Relaxed crystal structures

BaInSnH (P3m1), relaxed in r2SCAN+rVV10:
{"group": "P3m1", "cell": {"a": 4.757, "c": 5.36}, "sites": [["Ba", "1a", 0, 0, 0], ["In", "1b", "1/3", "2/3", 0.4349], ["Sn", "1c", "2/3", "1/3", 0.5689], ["H", "1b", "1/3", "2/3", 0.0755]]}

BaInGeH (P-3m1), relaxed in r2SCAN+rVV10:
{"group": "P-3m1", "cell": {"a": 4.532, "c": 10.635}, "sites": [["Ba", "1a", 0, 0, 0], ["Ba", "1b", 0, 0, 0.5], ["In", "2d", "1/3", "2/3", 0.2363], ["Ge", "2d", "2/3", "1/3", 0.2996], ["H", "2d", "1/3", "2/3", 0.057]]}

SrInSiH (P-3m1), relaxed in r2SCAN+rVV10:
{"group": "P-3m1", "cell": {"a": 4.375, "c": 10.245}, "sites": [["Sr", "1a", 0, 0, 0], ["Sr", "1b", 0, 0, 0.5], ["In", "2d", "1/3", "2/3", 0.2363], ["Si", "2d", "2/3", "1/3", 0.301], ["H", "2d", "1/3", "2/3", 0.0479]]}

SrAlGeH (R-3m), relaxed in r2SCAN+rVV10:
{"group": "R-3m", "cell": {"a": 4.192, "c": 32.468}, "sites": [["Sr", "6c", 0, 0, 0.3851], ["Al", "6c", 0, 0, 0.195], ["Ge", "6c", 0, 0, 0.1144], ["H", "6c", 0, 0, 0.3079]]}

CaAlGeH (R-3m), relaxed in r2SCAN+rVV10:
{"group": "R-3m", "cell": {"a": 4.101, "c": 30.637}, "sites": [["Ca", "6c", 0, 0, 0.3828], ["Al", "6c", 0, 0, 0.1961], ["Ge", "6c", 0, 0, 0.1107], ["H", "6c", 0, 0, 0.308]]}

CaAlGeH (R-3m), relaxed in r2SCAN+rVV10:
{"group": "R-3m", "cell": {"a": 4.121, "c": 59.138}, "sites": [["Ca", "6c", 0, 0, 0.3589], ["Ca", "6c", 0, 0, 0.4393], ["Al", "6c", 0, 0, 0.2645], ["Al", "6c", 0, 0, 0.1819], ["Ge", "6c", 0, 0, 0.0586], ["Ge", "6c", 0, 0, 0.1377], ["H", "6c", 0, 0, 0.3203], ["H", "6c", 0, 0, 0.2356]]}
